Relaxed structures: P-3m1 Sm2O2S(0001) on I-42d CuGaSe2(101)

8 cells of Sm2O2S(0001) on 3 of CuGaSe2(101), with [1-100] along [11-1]; the film is strained by +0.8% and −1.8% in the plane and +0.4% along its normal. The learned potential PET-MAD placed the film on the substrate, for up to three pairs of terminations. DFT then relaxed up to 6 Å on each side of the interface, with the rest of the substrate held and the rest of the film rigid, and the same atoms of each slab alone.

The interface (30 Cu, 30 Ga, 48 O, 24 S, 60 Se and 48 Sm atoms), relaxed in r2SCAN+rVV10:
240
Lattice="-2.7971 6.1885 0 -13.9858 -6.1885 0 0 0 57.6" pbc="T T F"
Se -15.368 -0.883 6.768
Se -9.774 -0.883 6.768
Se -4.179 -0.883 6.768
Se -12.672 -3.274 7.779
Se -9.874 2.914 7.779
Se -4.28 2.914 7.779
Ga -14.379 0.838 7.956
Ga -8.784 0.838 7.956
Ga -3.19 0.838 7.956
Ga -11.201 -1.532 8.553
Ga -5.606 -1.532 8.553
Ga -2.809 4.657 8.553
Se -12.502 0.423 9.332
Se -6.907 0.423 9.332
Se -1.313 0.423 9.332
Cu -13.873 -3.852 9.772
Cu -11.076 2.336 9.772
Cu -5.482 2.336 9.772
Se -15.382 -2.083 10.469
Se -9.787 -2.083 10.469
Se -6.99 4.105 10.469
Cu -14.018 -0.21 11.085
Cu -8.424 -0.21 11.085
Cu -2.829 -0.21 11.085
Se -12.592 -4.522 11.703
Se -9.795 1.666 11.703
Se -4.201 1.666 11.703
Ga -11.189 -2.662 12.345
Ga -8.392 3.527 12.345
Ga -2.797 3.527 12.345
Se -12.609 -0.798 12.968
Se -7.015 -0.798 12.968
Se -4.217 5.39 12.968
Ga -13.986 -5.124 13.592
Ga -11.189 1.065 13.592
Ga -5.594 1.065 13.592
Se -9.79 -3.251 14.235
Se -6.993 2.938 14.235
Se -1.399 2.938 14.235
Cu -13.986 -1.397 14.84
Cu -8.392 -1.397 14.84
Cu -5.594 4.791 14.84
Se -15.363 0.466 15.463
Se -9.768 0.466 15.463
Se -4.174 0.466 15.463
Cu -11.189 -3.859 16.087
Cu -8.392 2.329 16.087
Cu -2.797 2.329 16.087
Se -12.587 -2.006 16.692
Se -6.993 -2.006 16.692
Se -4.196 4.183 16.692
Ga -11.189 -0.133 17.335
Ga -5.594 -0.133 17.335
Ga -2.797 6.055 17.335
Se -12.609 1.73 17.959
Se -7.014 1.73 17.959
Se -1.42 1.73 17.959
Ga -13.986 -2.595 18.582
Ga -8.392 -2.595 18.582
Ga -5.594 3.593 18.582
Se -15.384 -0.722 19.225
Se -9.79 -0.722 19.225
Se -4.196 -0.722 19.225
Cu -13.986 1.131 19.83
Cu -8.392 1.131 19.83
Cu -2.797 1.131 19.83
Se -12.566 -3.194 20.454
Se -9.768 2.994 20.454
Se -4.174 2.994 20.454
Cu -11.189 -1.331 21.077
Cu -5.594 -1.331 21.077
Cu -2.797 4.858 21.077
Se -12.587 0.523 21.682
Se -6.993 0.523 21.682
Se -1.399 0.523 21.682
Ga -13.986 -3.793 22.325
Ga -11.189 2.396 22.325
Ga -5.594 2.396 22.325
Se -15.406 -1.93 22.949
Se -9.812 -1.93 22.949
Se -7.014 4.259 22.949
Ga -13.986 -0.066 23.573
Ga -8.392 -0.066 23.573
Ga -2.797 -0.066 23.573
Se -12.587 -4.382 24.216
Se -9.79 1.806 24.216
Se -4.196 1.806 24.216
Cu -11.189 -2.529 24.82
Cu -8.392 3.66 24.82
Cu -2.797 3.66 24.82
Se -12.566 -0.665 25.444
Se -6.971 -0.665 25.444
Se -4.174 5.523 25.444
Cu -13.949 -5.036 26.077
Cu -11.164 1.168 26.067
Cu -5.626 1.221 26.066
Se -15.333 -3.145 26.58
Se -9.744 -3.14 26.609
Se -7.031 3.071 26.691
Ga -13.948 -1.327 27.329
Ga -8.376 -1.287 27.32
Ga -5.618 4.933 27.311
Se -15.306 0.592 27.893
Se -9.782 0.587 27.927
Se -4.171 0.659 27.885
Ga -11.049 -3.735 28.533
Ga -2.716 2.555 28.486
Ga -8.358 2.439 28.635
Se -12.56 -1.972 29.245
Se -4.143 4.414 29.186
Se -7.049 -1.88 29.291
Cu -11.489 0.121 29.413
Cu -5.846 0.158 29.392
Cu -0.23 0.349 29.426
Se -1.664 1.85 30.446
Se -12.809 1.692 30.506
Se -7.085 1.791 30.501
Cu -13.454 -3.549 30.786
Cu -8.677 -2.482 30.836
Cu -5.304 3.35 30.846
O -12.825 -3.795 32.631
O -9.233 -2.171 32.66
O -5.728 -0.755 32.731
O -15.898 -1.464 32.769
O -5.344 3.158 32.759
O -12.381 -0.064 32.85
O -9.032 1.598 32.88
O -2.3 0.75 33.011
Sm -14.605 0.296 33.248
Sm -11.488 -2.021 33.332
Sm -7.949 -0.389 33.279
Sm -7.683 3.394 33.292
Sm -15.053 -3.539 33.379
Sm -4.473 1.023 33.39
Sm -11.159 1.809 33.375
Sm -4.095 4.976 33.411
S -13.99 -5.603 35.244
S -10.573 -4.073 35.208
S -7.075 -2.505 35.217
S -13.697 -1.764 35.228
S -10.19 -0.236 35.241
S -6.699 1.348 35.222
S -3.584 -1.028 35.262
S -3.224 2.897 35.271
Sm -12.767 -3.818 37.133
Sm -9.267 -2.268 37.128
Sm -15.909 -1.495 37.133
Sm -5.773 -0.729 37.13
Sm -12.415 0.044 37.128
Sm -2.275 0.819 37.13
Sm -8.921 1.597 37.125
Sm -5.426 3.144 37.137
O -14.981 -3.545 37.734
O -11.485 -1.998 37.734
O -7.988 -0.451 37.734
O -14.632 0.323 37.734
O -4.492 1.096 37.734
O -11.135 1.87 37.734
O -7.639 3.417 37.734
O -4.142 4.964 37.734
O -12.766 -3.823 39.477
O -9.27 -2.276 39.477
O -15.913 -1.502 39.477
O -5.773 -0.729 39.477
O -12.416 0.045 39.477
O -2.277 0.818 39.477
O -8.92 1.592 39.477
O -5.423 3.139 39.477
Sm -14.98 -3.556 40.085
Sm -11.484 -2.009 40.085
Sm -7.987 -0.462 40.085
Sm -14.63 0.312 40.085
Sm -4.491 1.085 40.085
Sm -11.134 1.859 40.085
Sm -7.638 3.406 40.085
Sm -4.141 4.953 40.085
S -14.048 -5.617 41.98
S -10.551 -4.07 41.98
S -7.055 -2.523 41.98
S -13.698 -1.749 41.98
S -3.558 -0.976 41.98
S -10.202 -0.202 41.98
S -6.705 1.345 41.98
S -3.209 2.892 41.98
Sm -12.766 -3.812 43.876
Sm -9.27 -2.265 43.876
Sm -15.913 -1.491 43.876
Sm -5.774 -0.718 43.876
Sm -12.417 0.056 43.876
Sm -2.277 0.829 43.876
Sm -8.92 1.603 43.876
Sm -5.424 3.15 43.876
O -14.981 -3.545 44.483
O -11.485 -1.998 44.483
O -7.988 -0.451 44.483
O -14.632 0.323 44.483
O -4.492 1.096 44.483
O -11.135 1.87 44.483
O -7.639 3.417 44.483
O -4.142 4.964 44.483
O -12.766 -3.823 46.227
O -9.27 -2.276 46.227
O -15.913 -1.502 46.227
O -5.773 -0.729 46.227
O -12.416 0.045 46.227
O -2.277 0.818 46.227
O -8.92 1.592 46.227
O -5.423 3.139 46.227
Sm -14.983 -3.557 46.765
Sm -11.487 -2.01 46.765
Sm -7.99 -0.462 46.765
Sm -14.634 0.311 46.765
Sm -4.494 1.085 46.765
Sm -11.137 1.858 46.765
Sm -7.641 3.405 46.765
Sm -4.144 4.952 46.765
S -14.049 -5.626 48.618
S -10.553 -4.079 48.618
S -7.057 -2.532 48.618
S -13.7 -1.758 48.618
S -3.56 -0.985 48.618
S -10.203 -0.211 48.618
S -6.707 1.336 48.618
S -3.21 2.883 48.618
Sm -12.765 -3.829 50.473
Sm -9.269 -2.282 50.473
Sm -15.912 -1.508 50.473
Sm -5.772 -0.735 50.473
Sm -12.416 0.039 50.473
Sm -2.276 0.812 50.473
Sm -8.919 1.586 50.473
Sm -5.423 3.133 50.473
O -14.977 -3.572 51.036
O -11.481 -2.025 51.036
O -7.984 -0.478 51.036
O -14.628 0.296 51.036
O -4.488 1.069 51.036
O -11.131 1.843 51.036
O -7.635 3.39 51.036
O -4.138 4.937 51.036

The strained slab of P-3m1 Sm2O2S(0001) alone (48 O, 24 S and 48 Sm atoms), relaxed in r2SCAN+rVV10:
120
Lattice="-2.7971 6.1885 0 -13.9858 -6.1885 0 0 0 32" pbc="T T F"
O -12.748 -3.843 6.761
O -9.252 -2.296 6.761
O -15.896 -1.522 6.761
O -5.754 -0.749 6.761
O -12.399 0.025 6.761
O -2.259 0.799 6.761
O -8.902 1.571 6.761
O -5.405 3.119 6.761
Sm -14.961 -3.582 7.361
Sm -11.465 -2.034 7.36
Sm -7.969 -0.486 7.361
Sm -14.611 0.287 7.361
Sm -4.471 1.06 7.36
Sm -11.115 1.834 7.361
Sm -7.618 3.381 7.361
Sm -4.121 4.927 7.361
S -14.03 -5.64 9.258
S -10.533 -4.093 9.258
S -7.037 -2.546 9.258
S -13.68 -1.772 9.258
S -3.54 -0.999 9.258
S -10.184 -0.225 9.258
S -6.687 1.322 9.258
S -3.191 2.869 9.258
Sm -12.748 -3.834 11.152
Sm -9.251 -2.287 11.152
Sm -15.895 -1.514 11.152
Sm -5.755 -0.74 11.152
Sm -12.398 0.034 11.152
Sm -2.258 0.807 11.152
Sm -8.902 1.58 11.152
Sm -5.405 3.127 11.152
O -14.963 -3.562 11.754
O -11.466 -2.015 11.754
O -7.97 -0.468 11.754
O -14.613 0.306 11.754
O -4.473 1.079 11.754
O -11.117 1.853 11.754
O -7.62 3.4 11.754
O -4.124 4.947 11.754
O -12.748 -3.84 13.497
O -9.251 -2.293 13.497
O -15.895 -1.52 13.497
O -5.755 -0.746 13.497
O -12.398 0.027 13.497
O -2.258 0.801 13.497
O -8.902 1.574 13.497
O -5.405 3.122 13.497
Sm -14.962 -3.573 14.104
Sm -11.465 -2.026 14.104
Sm -7.969 -0.479 14.104
Sm -14.612 0.294 14.104
Sm -4.472 1.068 14.104
Sm -11.116 1.841 14.104
Sm -7.619 3.389 14.104
Sm -4.123 4.936 14.104
S -14.03 -5.635 16
S -10.533 -4.087 16
S -7.037 -2.54 16
S -13.68 -1.767 16
S -3.54 -0.993 16
S -10.184 -0.22 16
S -6.687 1.327 16
S -3.191 2.875 16
Sm -12.748 -3.829 17.896
Sm -9.252 -2.282 17.896
Sm -15.895 -1.509 17.896
Sm -5.755 -0.735 17.896
Sm -12.399 0.038 17.896
Sm -2.259 0.812 17.896
Sm -8.902 1.585 17.896
Sm -5.406 3.133 17.896
O -14.963 -3.562 18.503
O -11.466 -2.015 18.503
O -7.97 -0.468 18.503
O -14.613 0.306 18.503
O -4.473 1.079 18.503
O -11.117 1.853 18.503
O -7.62 3.4 18.503
O -4.124 4.947 18.503
O -12.748 -3.84 20.246
O -9.251 -2.293 20.246
O -15.895 -1.52 20.246
O -5.755 -0.746 20.246
O -12.398 0.027 20.246
O -2.258 0.801 20.246
O -8.902 1.574 20.246
O -5.405 3.122 20.246
Sm -14.965 -3.574 20.785
Sm -11.469 -2.027 20.785
Sm -7.972 -0.48 20.785
Sm -14.615 0.294 20.785
Sm -4.476 1.067 20.785
Sm -11.119 1.841 20.785
Sm -7.622 3.388 20.785
Sm -4.126 4.935 20.785
S -14.031 -5.643 22.638
S -10.535 -4.096 22.638
S -7.038 -2.549 22.638
S -13.682 -1.776 22.638
S -3.542 -1.002 22.638
S -10.185 -0.228 22.638
S -6.689 1.319 22.638
S -3.192 2.866 22.638
Sm -12.747 -3.846 24.493
Sm -9.251 -2.299 24.493
Sm -15.894 -1.526 24.493
Sm -5.754 -0.752 24.493
Sm -12.397 0.021 24.493
Sm -2.258 0.795 24.493
Sm -8.901 1.569 24.493
Sm -5.404 3.116 24.493
O -14.959 -3.589 25.056
O -11.462 -2.042 25.056
O -7.966 -0.495 25.056
O -14.609 0.279 25.056
O -4.47 1.052 25.056
O -11.113 1.826 25.056
O -7.616 3.373 25.056
O -4.12 4.92 25.056

The interface (30 Cu, 30 Ga, 48 O, 24 S, 60 Se and 48 Sm atoms), relaxed in r2SCAN+rVV10:
240
Lattice="-2.7971 6.1885 0 -13.9858 -6.1885 0 0 0 57.6" pbc="T T F"
Se -12.968 1.667 6.766
Se -7.374 1.667 6.766
Se -1.78 1.667 6.766
Cu -14.066 -5.806 7.457
Cu -11.269 0.382 7.457
Cu -5.675 0.382 7.457
Cu -14.308 -3.24 8.052
Cu -8.714 -3.24 8.052
Cu -5.917 2.949 8.052
Se -15.28 -0.962 8.349
Se -9.686 -0.962 8.349
Se -4.092 -0.962 8.349
Ga -13.901 1.01 8.858
Ga -8.307 1.01 8.858
Ga -2.712 1.01 8.858
Se -12.566 -3.348 9.603
Se -9.768 2.841 9.603
Se -4.174 2.84 9.603
Ga -11.184 -1.436 10.199
Ga -5.59 -1.436 10.199
Ga -2.793 4.752 10.199
Se -12.591 0.419 10.838
Se -6.996 0.419 10.838
Se -1.402 0.419 10.838
Cu -13.991 -3.923 11.441
Cu -11.194 2.265 11.441
Cu -5.6 2.265 11.441
Se -15.363 -2.063 12.065
Se -9.768 -2.063 12.065
Se -6.971 4.126 12.065
Cu -13.986 -0.2 12.688
Cu -8.392 -0.199 12.688
Cu -2.797 -0.199 12.688
Se -12.587 -4.535 13.293
Se -9.79 1.654 13.293
Se -4.196 1.654 13.293
Ga -11.189 -2.662 13.936
Ga -8.392 3.527 13.936
Ga -2.797 3.527 13.936
Se -12.609 -0.798 14.56
Se -7.015 -0.798 14.56
Se -4.217 5.39 14.56
Ga -13.986 -5.124 15.184
Ga -11.189 1.065 15.184
Ga -5.594 1.065 15.184
Se -9.79 -3.251 15.827
Se -6.993 2.938 15.827
Se -1.399 2.938 15.827
Cu -13.986 -1.397 16.431
Cu -8.392 -1.397 16.431
Cu -5.594 4.791 16.431
Se -15.363 0.466 17.055
Se -9.768 0.466 17.055
Se -4.174 0.466 17.055
Cu -11.189 -3.859 17.679
Cu -8.392 2.329 17.679
Cu -2.797 2.329 17.679
Se -12.587 -2.006 18.283
Se -6.993 -2.006 18.283
Se -4.196 4.183 18.283
Ga -11.189 -0.133 18.926
Ga -5.594 -0.133 18.926
Ga -2.797 6.055 18.926
Se -12.609 1.73 19.55
Se -7.014 1.73 19.55
Se -1.42 1.73 19.55
Ga -13.986 -2.595 20.174
Ga -8.392 -2.595 20.174
Ga -5.594 3.593 20.174
Se -15.384 -0.722 20.817
Se -9.79 -0.722 20.817
Se -4.196 -0.722 20.817
Cu -13.986 1.131 21.421
Cu -8.392 1.131 21.421
Cu -2.797 1.131 21.421
Se -12.566 -3.194 22.045
Se -9.768 2.994 22.045
Se -4.174 2.994 22.045
Cu -11.189 -1.331 22.669
Cu -5.594 -1.331 22.669
Cu -2.797 4.858 22.669
Se -12.587 0.523 23.273
Se -6.993 0.523 23.273
Se -1.399 0.523 23.273
Ga -13.986 -3.793 23.916
Ga -11.189 2.396 23.916
Ga -5.594 2.396 23.916
Se -15.406 -1.93 24.54
Se -9.812 -1.93 24.54
Se -7.014 4.259 24.54
Ga -13.986 -0.066 25.164
Ga -8.392 -0.066 25.164
Ga -2.797 -0.066 25.164
Se -12.625 -4.412 25.824
Se -9.774 1.797 25.798
Se -4.162 1.818 25.82
Cu -11.251 -2.529 26.371
Cu -8.368 3.641 26.45
Cu -2.721 3.644 26.511
Se -12.62 -0.67 27.017
Se -6.947 -0.64 26.983
Se -4.158 5.516 27.048
Cu -11.12 1.101 27.657
Cu -5.422 1.082 27.723
Cu -13.941 -5.017 27.771
Se -9.673 -3.151 28.05
Se -6.859 2.991 28.19
Se -1.407 2.96 28.442
Ga -8.488 -1.103 28.772
Ga -14.04 -1.272 28.924
Ga -5.571 4.933 28.943
Ga -11.429 -3.637 29.527
Ga -8.794 2.683 29.474
Se -4.266 0.45 29.707
Se -15.443 0.56 29.725
Se -9.892 0.627 29.667
Se -12.166 -1.597 30.353
Ga -2.853 2.284 30.389
Se -7.192 -1.846 30.584
Se -4.164 4.245 30.73
O -2.457 1.983 32.185
O -13.125 1.318 32.701
O -9.999 -1.06 32.817
O -6.591 0.632 32.777
O -13.501 -2.596 32.919
O -16.531 -0.259 32.89
O -9.614 2.774 32.929
O -6.328 4.423 32.869
Sm -9.054 -3.085 33.337
Sm -12.198 -0.761 33.339
Sm -1.976 -0.082 33.272
Sm -5.432 2.418 33.326
Sm -12.525 -4.622 33.38
Sm -15.62 -2.286 33.401
Sm -5.665 -1.457 33.363
Sm -8.773 0.765 33.415
S -4.269 0.358 35.167
S -0.837 1.788 35.244
S -3.939 4.089 35.193
S -11.263 -2.831 35.271
S -7.795 -1.27 35.287
S -14.408 -0.488 35.283
S -10.964 1.036 35.282
S -7.436 2.607 35.283
Sm -13.493 -2.561 37.144
Sm -16.641 -0.238 37.146
Sm -6.508 0.538 37.144
Sm -3.01 2.076 37.143
Sm -9.661 2.85 37.149
Sm -6.162 4.402 37.143
Sm -10.008 -1.016 37.15
Sm -13.146 1.308 37.151
O -12.569 -4.608 37.75
O -9.072 -3.061 37.75
O -15.715 -2.287 37.75
O -5.576 -1.514 37.75
O -12.219 -0.74 37.75
O -2.079 0.033 37.75
O -8.723 0.807 37.75
O -5.226 2.354 37.75
O -13.5 -2.566 39.493
O -10.004 -1.019 39.493
O -16.647 -0.245 39.493
O -6.507 0.529 39.493
O -13.151 1.302 39.493
O -3.011 2.076 39.493
O -9.654 2.849 39.493
O -6.158 4.396 39.493
Sm -12.568 -4.619 40.1
Sm -9.071 -3.072 40.1
Sm -15.714 -2.298 40.1
Sm -5.575 -1.525 40.1
Sm -12.218 -0.751 40.1
Sm -2.078 0.022 40.1
Sm -8.721 0.796 40.1
Sm -5.225 2.343 40.1
S -14.782 -4.36 41.996
S -11.286 -2.813 41.996
S -7.789 -1.266 41.996
S -14.432 -0.492 41.996
S -4.293 0.282 41.996
S -10.936 1.055 41.996
S -7.44 2.602 41.996
S -3.943 4.149 41.996
Sm -13.501 -2.555 43.892
Sm -10.004 -1.007 43.892
Sm -16.647 -0.234 43.892
Sm -6.508 0.54 43.892
Sm -13.151 1.313 43.892
Sm -3.011 2.087 43.892
Sm -9.655 2.86 43.892
Sm -6.158 4.407 43.892
O -12.569 -4.608 44.499
O -9.072 -3.061 44.499
O -15.715 -2.287 44.499
O -5.576 -1.514 44.499
O -12.219 -0.74 44.499
O -2.079 0.033 44.499
O -8.723 0.807 44.499
O -5.226 2.354 44.499
O -13.5 -2.566 46.242
O -10.004 -1.019 46.242
O -16.647 -0.245 46.242
O -6.507 0.529 46.242
O -13.151 1.302 46.242
O -3.011 2.076 46.242
O -9.654 2.849 46.242
O -6.158 4.396 46.242
Sm -12.571 -4.62 46.781
Sm -9.074 -3.073 46.781
Sm -15.718 -2.299 46.781
Sm -5.578 -1.526 46.781
Sm -12.221 -0.752 46.781
Sm -2.081 0.022 46.781
Sm -8.725 0.795 46.781
Sm -5.228 2.342 46.781
S -14.784 -4.368 48.634
S -11.287 -2.821 48.634
S -7.791 -1.274 48.634
S -14.434 -0.501 48.634
S -4.294 0.273 48.634
S -10.938 1.046 48.634
S -7.441 2.594 48.634
S -3.945 4.141 48.634
Sm -13.499 -2.571 50.489
Sm -10.003 -1.024 50.489
Sm -16.646 -0.251 50.489
Sm -6.507 0.523 50.489
Sm -13.15 1.296 50.489
Sm -3.01 2.07 50.489
Sm -9.653 2.843 50.489
Sm -6.157 4.391 50.489
O -12.565 -4.635 51.052
O -9.068 -3.088 51.052
O -15.711 -2.314 51.052
O -5.572 -1.541 51.052
O -12.215 -0.767 51.052
O -2.075 0.006 51.052
O -8.719 0.78 51.052
O -5.222 2.327 51.052
